Relaxed structures: VSi2 on AlGaSb2(001)

The contact is strained to fit the semiconductor's face, in one or more orientations, and the learned potential PET-MAD chose the terminations. DFT then relaxed each cell, with the semiconductor's middle held.

A periodic cell with two interfaces (Al25Ga25Sb55Si80V44), relaxed in r2SCAN:
229
Lattice="-4.3582 4.3582 0 -13.0747 -13.0747 0 7.6023 4.1056 40.5759" pbc="T T T"
Sb -15.254 -8.717 0
Sb -10.896 -8.716 0
Sb -10.896 -4.358 0
Sb -6.537 -4.358 0
Sb -6.537 0 0
Sb -2.179 0 0
Al -10.896 -10.896 1.544
Al -10.896 -6.537 1.544
Al -6.537 -6.537 1.544
Al -6.537 -2.179 1.544
Al -2.179 -2.179 1.544
Al -2.179 2.179 1.544
Sb -13.075 -10.896 3.088
Sb -13.075 -6.537 3.088
Sb -8.716 -6.537 3.088
Sb -8.717 -2.179 3.088
Sb -4.358 -2.179 3.088
Sb -4.358 2.179 3.088
Ga -13.075 -8.716 4.62
Ga -8.716 -8.716 4.62
Ga -8.716 -4.358 4.62
Ga -4.358 -4.358 4.62
Ga -4.358 0 4.62
Ga 0 0 4.62
Sb -15.254 -8.717 6.152
Sb -10.896 -8.717 6.152
Sb -10.896 -4.358 6.152
Sb -6.537 -4.358 6.152
Sb -6.537 0 6.152
Sb -2.179 0 6.152
Al -2.274 2.192 7.648
Al -10.928 -10.896 7.702
Al -10.871 -6.6 7.672
Al -6.428 -6.507 7.736
Al -6.621 -2.175 7.722
Al -2.196 -2.156 7.691
Sb -0.133 2.272 9.143
Sb -13.073 -6.734 9.184
Sb -8.666 -6.651 9.182
Sb -4.391 -1.984 9.205
Sb -4.406 2.289 9.279
Sb -8.679 -2.297 9.457
Ga -12.159 -4.547 10.342
Ga -4.215 -4.175 10.707
Ga -0.25 0.183 10.711
Ga -9.689 -4.777 10.812
Ga -13.23 -8.798 10.9
Ga -4.444 0.167 10.89
Sb -2.551 4.789 12.355
Sb -2.224 -3.265 12.492
Sb -2.269 0.169 12.601
Sb -5.921 -6.346 12.694
Sb -8.883 -9.301 12.797
Sb -5.857 -3.231 12.765
Al -12.067 -9.559 12.987
Ga -9 -6.165 12.96
Si -2.844 2.505 13.768
Si -12.556 -7.297 13.951
Si -6.103 -0.927 14.015
Si -9.382 -4.014 14.075
V -10.505 -11.071 14.5
V -4.097 -4.565 14.519
V -3.793 -1.622 14.485
V -0.836 -1.351 14.465
V -0.531 1.727 14.492
V -10.328 -7.977 14.591
V -7.348 -7.773 14.633
V -7.151 -4.777 14.646
Si -4.456 0.725 15.104
Si -1.119 4.058 15.054
Si -10.994 -5.689 15.178
Si -7.766 -2.471 15.249
Si 0.959 0.332 15.718
Si -2.337 -2.965 15.803
Si -2.234 0.093 15.786
Si 1.076 3.417 15.768
Si -8.875 -9.425 15.881
Si -8.81 -6.361 15.891
Si -5.643 -6.174 15.87
Si -5.541 -3.181 15.86
V -2.813 2.4 16.372
V -12.637 -7.372 16.509
V -6.101 -0.875 16.53
V -9.396 -4.084 16.62
Si -0.752 -1.348 17.034
Si -0.514 1.791 17.026
Si -10.355 -7.98 17.139
Si -4.039 -4.595 17.123
Si -3.801 -1.497 17.07
Si 2.491 1.932 17.069
Si -7.334 -7.833 17.168
Si -7.098 -4.728 17.175
Si -4.46 0.758 17.693
Si -1.193 4.037 17.675
Si -11.018 -5.733 17.776
Si -7.747 -2.477 17.795
V -2.366 -2.955 18.425
V -2.189 0.132 18.384
V 0.893 0.305 18.379
V 1.067 3.418 18.415
V -8.933 -9.478 18.462
V -8.76 -6.365 18.505
V -5.655 -6.203 18.493
V -5.474 -3.119 18.466
Si -12.65 -7.391 19.107
Si -6.098 -0.853 19.145
Si -2.827 2.402 19.061
Si -9.386 -4.103 19.198
Si -0.714 -1.299 19.719
Si -0.586 1.745 19.712
Si 2.54 1.977 19.741
Si -10.408 -8.037 19.779
Si -7.279 -7.813 19.818
Si -7.136 -4.768 19.818
Si -3.995 -4.555 19.788
Si -3.852 -1.522 19.758
V -11.017 -5.75 20.43
V -4.468 0.775 20.381
V -1.202 4.037 20.359
V -7.743 -2.478 20.461
Si -8.959 -9.503 21.049
Si -2.396 -2.967 21.04
Si -2.172 0.157 20.999
Si 0.865 0.293 20.99
Si 1.083 3.431 21.014
Si -8.728 -6.356 21.09
Si -5.683 -6.228 21.089
Si -5.441 -3.093 21.068
Si -2.833 2.405 21.627
Si -9.391 -4.113 21.746
Si -6.095 -0.852 21.712
Si 0.425 5.681 21.66
V -0.739 -1.321 22.331
V -0.565 1.773 22.319
V 2.515 1.95 22.336
V -10.39 -8.018 22.374
V -7.298 -7.834 22.423
V -7.115 -4.741 22.412
V -4.01 -4.58 22.393
V -3.826 -1.493 22.379
Si -4.461 0.775 23.049
Si -1.202 4.039 23.016
Si -11.028 -5.751 23.078
Si -7.742 -2.478 23.122
Si 0.91 0.346 23.645
Si -8.916 -9.452 23.713
Si -5.482 -3.143 23.745
Si -2.35 -2.92 23.72
Si -2.211 0.111 23.671
Si 1.037 3.376 23.674
Si -8.785 -6.409 23.755
Si -5.646 -6.177 23.762
V -2.819 2.415 24.238
V 0.408 5.672 24.253
V -9.422 -4.12 24.411
V -6.068 -0.844 24.384
Si -0.745 -1.34 24.918
Si 2.478 1.893 24.947
Si -10.391 -8.01 24.955
Si -7.115 -4.696 24.983
Si -4.01 -4.613 24.975
Si -3.771 -1.462 25.035
Si -0.53 1.803 24.962
Si -7.36 -7.863 25.071
Si -11.086 -5.788 25.612
Si -4.413 0.813 25.585
Si -1.19 4.021 25.589
Si -7.744 -2.475 25.68
V -2.111 0.133 26.248
V 0.87 0.284 26.178
V 1.102 3.393 26.246
V -9.043 -9.483 26.299
V -8.78 -6.395 26.318
V -5.658 -6.061 26.315
V -5.46 -3.241 26.305
V -2.345 -2.902 26.3
Si -2.742 2.417 26.752
Si 0.32 5.644 26.762
Si -9.556 -4.043 26.98
Si -5.93 -0.896 26.957
Al -0.523 1.987 27.835
Sb -0.557 -1.233 28.039
Sb 2.35 1.698 28.012
Sb 2.562 5.194 28.008
Sb -7.282 -4.635 28.17
Sb -3.817 -4.638 28.169
Sb -7.416 -8.794 28.4
Sb -3.724 -0.51 28.373
Al -7.678 -2.45 29.765
Al -7.618 -6.653 29.946
Al -3.392 -2.622 29.938
Al -3.604 1.692 29.982
Al 1.278 6.475 30.066
Sb -1.102 1.949 30.916
Sb 3.196 1.939 31.167
Sb -5.42 -6.786 31.394
Sb -5.573 -2.452 31.401
Sb -9.69 -6.736 31.585
Sb -1.3 -2.498 31.563
Ga -1.113 4.08 32.728
Ga -1.13 -0.118 32.796
Ga -5.477 -4.619 32.923
Ga 3.261 4.005 32.89
Ga -9.822 -4.545 32.984
Ga -5.485 -0.322 32.982
Sb -7.651 -4.611 34.424
Sb -3.293 -4.611 34.424
Sb -3.293 -0.253 34.424
Sb 1.065 -0.253 34.424
Sb 1.065 4.106 34.424
Sb 5.423 4.106 34.424
Al -7.651 -6.79 35.968
Al -7.652 -2.432 35.968
Al -3.293 -2.432 35.968
Al -3.293 1.927 35.968
Al 1.065 1.926 35.968
Al 1.065 6.285 35.968
Sb -5.472 -6.79 37.512
Sb -5.472 -2.432 37.512
Sb -1.114 -2.432 37.512
Sb -1.114 1.926 37.512
Sb 3.244 1.926 37.512
Sb 3.244 6.285 37.512
Ga -9.831 -4.611 39.044
Ga -5.472 -4.611 39.044
Ga -5.472 -0.253 39.044
Ga -1.114 -0.253 39.044
Ga -1.114 4.106 39.044
Ga 3.244 4.106 39.044

A periodic cell with two interfaces (Al30Ga32Sb54Si78V44), relaxed in r2SCAN:
238
Lattice="4.3582 4.3582 0 -13.0747 13.0747 0 -5.8136 1.7098 42.3393" pbc="T T T"
Sb -2.179 4.358 0
Sb 2.179 4.358 0
Sb -6.537 8.716 0
Sb -2.179 8.716 0
Sb -10.896 13.075 0
Sb -6.537 13.075 0
Al -2.179 2.179 1.544
Al -6.537 6.537 1.544
Al -2.179 6.537 1.544
Al -10.896 10.896 1.544
Al -6.537 10.896 1.544
Al -10.896 15.254 1.544
Sb 0 2.179 3.088
Sb -4.358 6.537 3.088
Sb 0 6.537 3.088
Sb -8.716 10.896 3.088
Sb -4.358 10.896 3.088
Sb -8.716 15.254 3.088
Ga -4.358 4.358 4.62
Ga 0 4.358 4.62
Ga -8.716 8.716 4.62
Ga -4.358 8.716 4.62
Ga -13.075 13.075 4.62
Ga -8.716 13.075 4.62
Sb -2.179 4.358 6.152
Sb 2.179 4.358 6.152
Sb -6.537 8.716 6.152
Sb -2.179 8.716 6.152
Sb -10.896 13.075 6.152
Sb -6.537 13.075 6.152
Al -2.142 2.167 7.681
Al -2.32 6.526 7.673
Al -6.672 6.56 7.734
Al -10.916 10.856 7.688
Al -6.464 10.908 7.706
Al -10.871 15.282 7.695
Sb -0.032 6.52 9.097
Sb -4.47 6.895 9.209
Sb -8.721 10.995 9.196
Sb 0.05 2.108 9.268
Sb -8.713 15.213 9.309
Sb -4.449 10.666 9.43
Ga -4.611 4.529 10.287
Ga -8.746 8.72 10.517
Ga -0.168 4.349 10.646
Ga -12.115 13.015 10.581
Ga -9.59 13.026 10.73
Sb -2.514 8.508 11.725
Sb -2.505 4.537 11.829
Sb -6.662 8.31 12.192
Sb -10.384 9.311 12.81
Al -8.728 14.383 12.96
Sb 1.188 4.128 13.124
Ga -8.896 11.714 13.056
Sb -12.976 12.811 13.174
Al -6.44 6.031 13.511
Al -1.862 6.622 13.476
Ga -5.1 10.218 13.513
Al -3.195 2.658 13.573
Al -7.644 9.836 14.229
Al -10.644 13.282 14.347
Si -0.905 3.271 14.495
Si -4.189 6.461 14.468
V -11.374 10.923 14.927
V -6.742 12.109 14.938
V -4.905 4.22 15.033
V -8.163 7.492 14.952
V -3.472 8.693 14.993
V -10.051 15.61 14.956
V -14.623 14.109 15.059
V -0.254 5.516 15.188
Si -2.581 4.889 15.608
Si -5.814 8.13 15.594
Si -9.088 11.545 15.727
Si -12.306 14.805 15.685
Si -6.49 5.919 16.248
Si -9.728 9.254 16.188
Si -8.43 13.799 16.164
Si -3.185 2.688 16.348
Si -1.912 7.083 16.329
Si -5.176 10.37 16.259
Si -12.962 12.579 16.317
Si -11.68 17.018 16.373
V -7.46 9.838 16.912
V -0.89 3.315 17.043
V -4.21 6.533 17.018
V -10.681 13.135 17
Si -8.077 7.523 17.518
Si -11.313 10.813 17.537
Si -6.834 12.16 17.505
Si -4.812 4.236 17.602
Si -3.573 8.83 17.576
Si -14.583 14.11 17.639
Si -10.068 15.436 17.577
Si -0.296 5.604 17.661
Si -2.559 4.924 18.244
Si -5.834 8.184 18.186
Si -9.072 11.484 18.228
Si -12.321 14.765 18.238
V -6.462 5.919 18.901
V -9.716 9.207 18.869
V -5.194 10.454 18.879
V -12.961 12.495 18.927
V -8.443 13.764 18.88
V -3.169 2.672 18.974
V -1.931 7.191 18.953
V -11.704 17.022 18.96
Si -0.899 3.31 19.648
Si -4.199 6.56 19.607
Si -7.455 9.834 19.563
Si -10.695 13.115 19.616
Si -8.121 7.59 20.2
Si -3.536 8.803 20.237
Si -11.375 10.869 20.238
Si -6.793 12.083 20.199
Si -4.839 4.314 20.253
Si -0.249 5.551 20.292
Si -14.631 14.142 20.29
Si -10.049 15.371 20.252
V -2.548 4.94 20.907
V -5.832 8.198 20.856
V -9.08 11.471 20.869
V -12.336 14.75 20.914
Si -6.435 5.909 21.498
Si -1.941 7.233 21.537
Si -9.706 9.177 21.491
Si -5.215 10.495 21.48
Si -12.954 12.458 21.544
Si -8.468 13.762 21.512
Si -3.149 2.651 21.559
Si -11.729 17.038 21.562
Si -7.463 9.833 22.116
Si -0.903 3.314 22.201
Si -4.186 6.571 22.151
Si -10.709 13.105 22.177
V -4.803 4.311 22.845
V -8.089 7.572 22.813
V -3.564 8.836 22.824
V -6.834 12.095 22.813
V -0.268 5.571 22.892
V -11.362 10.845 22.854
V -14.606 14.121 22.883
V -10.07 15.368 22.866
Si -5.829 8.204 23.516
Si -2.543 4.948 23.585
Si -9.088 11.465 23.56
Si -12.34 14.748 23.608
Si -6.469 5.945 24.137
Si -5.182 10.463 24.131
Si -3.194 2.688 24.222
Si -1.883 7.205 24.184
Si -9.767 9.205 24.16
Si -13.012 12.486 24.228
Si -8.418 13.721 24.198
Si -11.678 17.011 24.24
V -7.462 9.807 24.726
V -4.183 6.591 24.756
V -10.705 13.089 24.812
V -13.982 16.41 24.829
Si -4.742 4.297 25.443
Si -3.635 8.903 25.415
Si -6.883 12.089 25.44
Si -8.045 7.512 25.464
Si -11.295 10.798 25.539
Si -14.552 14.117 25.51
Si -10.13 15.377 25.506
Si -0.329 5.633 25.563
Si -5.842 8.197 26.068
Si -2.576 5 26.235
Si -9.049 11.415 26.22
Si -12.339 14.748 26.238
V -6.423 5.876 26.682
V -1.987 7.37 26.704
V -9.686 9.074 26.684
V -5.213 10.478 26.691
V -3.143 2.662 26.797
V -13.02 12.43 26.773
V -8.44 13.744 26.783
V -11.661 17.068 26.779
Si -4.262 6.72 27.363
Si -7.403 9.67 27.356
Si -10.708 12.999 27.412
Si -13.972 16.509 27.427
Ga -4.645 4.356 28.203
Ga -6.867 12.009 28.248
Ga -14.361 14.188 28.398
Ga -10.299 15.306 28.396
Ga -1.038 5.789 28.542
Ga -10.557 10.658 28.548
Sb -3.645 9.107 28.623
Ga -8.514 7.738 28.741
Sb -16.382 14.601 30.149
Sb -12.339 14.783 30.096
Sb -3.227 5.596 30.169
Sb -12.641 10.601 30.155
Sb -8.373 10.917 30.189
Al -8.056 8.423 31.184
Al -3.619 8.01 31.254
Al -12.335 12.705 31.709
Al -12.361 16.862 31.706
Al -3.526 3.61 31.798
Al -8.099 12.892 31.823
Sb -5.845 8.252 32.821
Sb -5.884 3.857 33.015
Sb -10.095 8.297 33.026
Sb -14.529 12.607 33.206
Sb -10.229 12.633 33.309
Sb -14.476 16.939 33.298
Ga -5.82 6.102 34.548
Ga -5.812 10.409 34.547
Ga -1.473 6.117 34.678
Ga -10.156 10.379 34.686
Ga -14.52 14.749 34.735
Ga -10.182 14.824 34.738
Sb -7.993 6.068 36.187
Sb -3.635 6.068 36.187
Sb -12.351 10.426 36.187
Sb -7.993 10.426 36.187
Sb -16.709 14.784 36.187
Sb -12.351 14.784 36.187
Al -3.635 3.889 37.731
Al -7.993 8.247 37.731
Al -3.635 8.247 37.731
Al -12.351 12.605 37.731
Al -7.993 12.605 37.731
Al -12.351 16.964 37.731
Sb -5.814 3.889 39.276
Sb -10.172 8.247 39.276
Sb -5.814 8.247 39.276
Sb -14.53 12.605 39.276
Sb -10.172 12.605 39.276
Sb -14.53 16.964 39.276
Ga -5.814 6.068 40.808
Ga -1.455 6.068 40.808
Ga -10.172 10.426 40.808
Ga -5.814 10.426 40.808
Ga -14.53 14.784 40.808
Ga -10.172 14.784 40.808

A periodic cell with two interfaces (Al24Ga26Sb53Si76V44), relaxed in r2SCAN:
223
Lattice="8.7165 0 0 0 13.0747 0 -3.1772 -1.1818 39.2061" pbc="T T T"
Sb 2.179 0 0
Sb 6.537 0 0
Sb 2.179 4.358 0
Sb 6.537 4.358 0
Sb 2.179 8.716 0
Sb 6.537 8.716 0
Al 2.179 2.179 1.544
Al 6.537 2.179 1.544
Al 2.179 6.537 1.544
Al 6.537 6.537 1.544
Al 2.179 10.896 1.544
Al 6.537 10.896 1.544
Sb 0 2.179 3.088
Sb 4.358 2.179 3.088
Sb 0 6.537 3.088
Sb 4.358 6.537 3.088
Sb 0 10.896 3.088
Sb 4.358 10.896 3.088
Ga 0 0 4.62
Ga 4.358 0 4.62
Ga 0 4.358 4.62
Ga 4.358 4.358 4.62
Ga 0 8.717 4.62
Ga 4.358 8.717 4.62
Sb 2.179 0 6.152
Sb 6.537 0 6.152
Sb 2.179 4.358 6.152
Sb 6.537 4.358 6.152
Sb 2.179 8.716 6.152
Sb 6.537 8.716 6.152
Al 6.501 2.199 7.545
Al 2.219 2.163 7.57
Al 2.197 10.914 7.729
Al 6.53 10.862 7.715
Al 2.18 6.557 7.864
Al 6.559 6.558 7.863
Sb -0.005 2.085 8.921
Sb 4.376 1.909 9.058
Sb 0.011 10.548 9.221
Sb 4.353 10.623 9.285
Sb 0.021 6.585 9.606
Sb 4.378 6.708 9.558
Ga 7.841 -0.187 9.957
Ga 4.337 4.173 10.342
Ga 5.382 -0.241 10.367
Ga -0.053 4.088 10.612
Sb 2.198 9.735 12.044
Sb 2.252 3.311 12.055
Sb 6.387 3.345 12.098
Sb 6.573 9.726 12.054
Sb 0.16 0.721 12.269
Ga 0.091 7.42 12.315
Ga 4.456 7.423 12.334
Ga 4.446 0.791 12.477
Si 3.258 5.437 13.325
Si 7.601 5.426 13.3
Si 3.226 11.865 13.322
Si 7.593 11.847 13.397
V 2.238 1.091 13.915
V 6.605 1.101 13.914
V -0.029 3.184 13.852
V 2.197 7.62 13.939
V 6.564 7.62 13.944
V 4.365 9.727 13.947
V 4.324 3.203 13.979
V 0.011 9.696 13.958
Si 1.074 5.401 14.543
Si 5.434 5.407 14.565
Si 1.094 11.926 14.614
Si 5.431 11.948 14.579
Si 4.409 1.038 15.189
Si 0.052 1.051 15.216
Si 2.123 3.231 15.204
Si 6.489 3.234 15.206
Si 0.042 7.577 15.199
Si 4.398 7.587 15.188
Si 2.164 9.756 15.205
Si 6.514 9.766 15.204
V -1.1 5.399 15.864
V 3.261 5.395 15.87
V -1.078 11.937 15.904
V 3.276 11.926 15.901
Si 2.187 1.049 16.507
Si 6.532 1.053 16.511
Si 0.001 3.218 16.497
Si 4.364 3.213 16.511
Si 2.174 7.589 16.501
Si 6.527 7.592 16.501
Si 0.028 9.749 16.511
Si 4.385 9.75 16.509
Si 1.089 5.399 17.117
Si 5.45 5.404 17.125
Si 5.457 11.942 17.142
Si 1.102 11.939 17.153
V 4.37 1.041 17.84
V 0.014 1.052 17.829
V 2.171 3.216 17.826
V 6.53 3.216 17.83
V 0.009 7.577 17.83
V 4.367 7.583 17.83
V 2.191 9.752 17.837
V 6.548 9.758 17.835
Si -1.089 5.398 18.513
Si 3.271 5.398 18.511
Si -1.08 11.936 18.535
Si 3.28 11.936 18.537
Si 2.199 1.047 19.148
Si 6.557 1.048 19.149
Si -0.023 3.219 19.142
Si 4.337 3.217 19.146
Si 2.207 7.581 19.144
Si 6.564 7.586 19.144
Si -0.003 9.746 19.148
Si 4.358 9.75 19.15
V 1.092 5.401 19.778
V 5.451 5.399 19.782
V 1.099 11.934 19.807
V 5.457 11.936 19.817
Si -0.02 1.044 20.44
Si 4.338 1.046 20.444
Si 2.195 3.214 20.435
Si 6.555 3.213 20.442
Si -0.01 7.585 20.438
Si 4.35 7.586 20.441
Si 2.219 9.753 20.441
Si 6.576 9.755 20.442
Si -1.087 5.397 21.059
Si 3.274 5.399 21.058
Si -1.086 11.936 21.08
Si 3.282 11.941 21.081
V -0.003 3.217 21.749
V 4.358 3.221 21.75
V 2.193 7.575 21.749
V 6.545 7.582 21.744
V 0.031 9.761 21.747
V 2.166 1.043 21.751
V 6.524 1.032 21.753
V 4.388 9.768 21.75
Si 1.092 5.399 22.433
Si 1.099 11.938 22.447
Si 5.453 5.401 22.456
Si 5.455 11.936 22.515
Si -0.014 1.053 23.073
Si 4.349 1.061 23.089
Si 2.155 3.214 23.07
Si 6.506 3.197 23.085
Si 0.038 7.588 23.067
Si 4.393 7.605 23.081
Si 2.212 9.742 23.07
Si 6.564 9.741 23.082
V -1.086 5.399 23.715
V 3.272 5.404 23.695
V -1.095 11.933 23.829
V 3.291 11.941 23.834
Si 2.103 1.05 24.392
Si 6.447 1.014 24.417
Si 0.016 3.235 24.362
Si 4.374 3.264 24.382
Si 6.522 7.543 24.355
Si 2.178 7.559 24.388
Si 0.101 9.757 24.381
Si 4.469 9.781 24.416
Si 1.093 11.946 24.922
Si 1.103 5.391 24.967
Si 5.433 5.411 25.015
Si 5.459 11.932 25.174
V -0.053 1.106 25.584
V 4.253 1.126 25.622
V 2.167 3.139 25.637
V 6.539 3.123 25.64
V 0.003 7.663 25.615
V -2.042 9.667 25.61
V 2.248 9.728 25.57
V 4.373 7.683 25.653
Ga -1.009 5.318 26.365
Al 3.171 5.509 26.433
Sb -0.876 11.885 26.847
Sb 3.083 11.991 26.845
Al 6.294 0.977 27.301
Al 4.627 9.825 27.295
Sb 4.381 3.291 27.45
Sb -2.187 7.564 27.46
Sb 2.128 7.871 27.488
Sb 0.031 2.818 27.639
Al 3.428 1.072 28.629
Al -1.096 9.726 28.619
Al -0.896 5.024 29.063
Sb 1.098 1.04 29.926
Sb 5.33 5.299 29.937
Sb 1.244 9.639 29.917
Sb 5.721 0.953 29.988
Sb 1.533 5.418 29.965
Sb 5.313 9.754 29.975
Ga 1.203 3.219 31.5
Ga 5.547 3.188 31.526
Ga 1.162 7.511 31.534
Ga 5.531 7.485 31.49
Ga 1.189 11.889 31.461
Ga 5.535 11.884 31.53
Sb -0.998 3.176 33.054
Sb 3.36 3.176 33.054
Sb -0.998 7.535 33.054
Sb 3.36 7.535 33.054
Sb -0.998 11.893 33.054
Sb 3.36 11.893 33.054
Al -0.998 0.997 34.598
Al 3.36 0.997 34.598
Al -0.998 5.356 34.598
Al 3.36 5.356 34.598
Al -0.998 9.714 34.598
Al 3.36 9.714 34.598
Sb 1.181 0.997 36.142
Sb 5.539 0.997 36.142
Sb 1.181 5.356 36.142
Sb 5.539 5.356 36.142
Sb 1.181 9.714 36.142
Sb 5.539 9.714 36.142
Ga 1.181 3.176 37.674
Ga 5.539 3.176 37.674
Ga 1.181 7.535 37.674
Ga 5.539 7.535 37.674
Ga 1.181 11.893 37.674
Ga 5.539 11.893 37.674
